Relaxed structures: R-3m PdCoO2(01-12) on P63/mmc AgAlO2(10-10)

2 cells of PdCoO2(01-12) on 1 of AgAlO2(10-10), with [2-1-10] along [1-210]; the film is strained by +1.8% and −0.4% in the plane and −0.5% along its normal. The learned potential PET-MAD placed the film on the substrate, for up to three pairs of terminations. DFT then relaxed up to 6 Å on each side of the interface, with the rest of the substrate held and the rest of the film rigid, and the same atoms of each slab alone.

The interface (16 Ag, 16 Al, 10 Co, 52 O and 10 Pd atoms), relaxed in r2SCAN+rVV10:
104
Lattice="2.8692 0 0 0 12.2236 0 0 0 44.8" pbc="T T F"
Ag 0.002 3.053 6.937
O 2.868 0.948 7.118
O 2.867 5.158 7.118
Al 1.434 0.211 7.955
Al 1.434 5.895 7.954
O 2.868 7.041 8.656
Ag 0.001 9.167 8.658
O 2.868 11.29 8.658
Ag 1.435 3.055 9.534
O 1.435 0.957 9.643
O 1.434 5.152 9.643
Al 0 6.134 10.407
Al 2.869 12.2 10.407
O 1.435 7.079 11.223
Ag 1.436 9.167 11.194
O 1.434 11.254 11.223
Ag 0.001 3.056 12.04
O 0 0.942 12.064
O 2.869 5.169 12.064
Al 1.435 0 12.885
Al 1.435 6.112 12.885
O 0 7.065 13.714
Ag 0 9.168 13.714
O 0 11.27 13.714
O 1.435 0.954 14.542
Ag 1.435 3.056 14.542
O 1.435 5.158 14.542
Al 0 0 15.37
Al 0 6.112 15.37
O 1.435 7.065 16.198
Ag 1.435 9.168 16.198
O 1.435 11.27 16.198
O 0 0.954 17.027
Ag 0 3.056 17.027
O 0 5.158 17.027
Al 1.435 0 17.855
Al 1.435 6.112 17.855
O 0 7.065 18.683
Ag 0 9.168 18.683
O 0 11.27 18.683
O 1.435 0.954 19.512
Ag 1.435 3.056 19.512
O 1.435 5.158 19.512
Al 0 0 20.34
Al 0 6.112 20.34
O 1.435 7.089 21.162
Ag 1.435 9.171 21.169
O 1.435 11.262 21.187
O 0 0.984 21.909
O 0 5.221 22.048
Ag 0.001 3.107 22.1
Al 1.435 0.101 22.751
Al 1.435 6.188 22.867
O 0.001 7.182 23.684
Ag 0.001 9.289 23.66
O 0.001 11.416 23.73
O 1.435 1.245 24.19
O 1.435 5.286 24.545
Ag 1.438 3.238 24.805
Al 0.001 0.422 25.171
Al 0.001 6.195 25.407
Ag 1.436 9.425 26.027
O 1.436 0.223 26.247
O 1.435 7.072 26.213
O 0.001 5.127 27.154
O 0.001 11.032 27.736
Pd 0.001 3.15 27.832
Co 1.436 6.185 27.888
Co 1.436 12.166 28.063
Pd 0.001 9.183 28.292
O 0.001 1.182 28.488
O 0.001 7.224 28.554
O 1.436 5.618 29.753
O 1.436 11.796 29.907
Pd 1.436 3.731 30.318
Co 0.001 6.735 30.333
Co 0.001 0.709 30.353
Pd 1.436 9.858 30.459
O 1.436 1.828 30.875
O 1.436 7.887 30.878
O 0.001 0.194 32.177
O 0.001 6.29 32.181
Co 1.436 1.317 32.697
Pd 0.002 4.371 32.694
Co 1.436 7.429 32.697
Pd 0.002 10.483 32.694
O 0.002 2.445 33.213
O 0.002 8.557 33.213
O 1.437 0.837 34.517
O 1.437 6.949 34.517
Co 0.001 1.961 35.045
Pd 1.437 5.02 35.013
Co 0.001 8.072 35.045
Pd 1.437 11.132 35.013
O 1.437 3.089 35.537
O 1.437 9.2 35.537
O 0.001 1.513 36.903
O 0.001 7.625 36.903
Co 1.436 2.723 37.338
Pd 0.002 5.639 37.301
Co 1.436 8.835 37.338
Pd 0.002 11.751 37.301
O 0 3.759 37.866
O 0 9.87 37.866

The strained slab of R-3m PdCoO2(01-12) alone (10 Co, 20 O and 10 Pd atoms), relaxed in r2SCAN+rVV10:
40
Lattice="2.8692 0 0 0 12.2236 0 0 0 24" pbc="T T F"
O 0.002 4.982 6.831
O 0.002 11.093 6.831
Pd 0.001 3.096 7.384
Co 1.436 6.022 7.359
Pd 0.001 9.208 7.384
Co 1.436 12.134 7.359
O 0.001 1.118 7.812
O 0.001 7.23 7.812
O 1.436 5.649 9.161
O 1.436 11.761 9.161
Co 0.001 0.67 9.651
Pd 1.436 3.725 9.678
Co 0.001 6.782 9.651
Pd 1.436 9.836 9.678
O 1.436 1.8 10.178
O 1.436 7.912 10.178
O 0.001 0.187 11.486
O 0.001 6.299 11.486
Co 1.436 1.317 12.002
Pd 0.001 4.371 11.999
Co 1.436 7.428 12.002
Pd 0.001 10.482 11.999
O 0.002 2.444 12.518
O 0.002 8.556 12.518
O 1.436 0.836 13.822
O 1.436 6.948 13.822
Pd 1.437 5.02 14.318
Pd 1.437 11.131 14.318
Co 0.001 1.96 14.35
Co 0.001 8.072 14.35
O 1.436 3.088 14.842
O 1.436 9.2 14.842
O 0.001 1.512 16.208
O 0.001 7.624 16.208
Co 1.435 2.723 16.643
Pd 0.001 5.639 16.606
Co 1.435 8.835 16.643
Pd 0.001 11.751 16.606
O 0 3.758 17.171
O 0 9.87 17.171
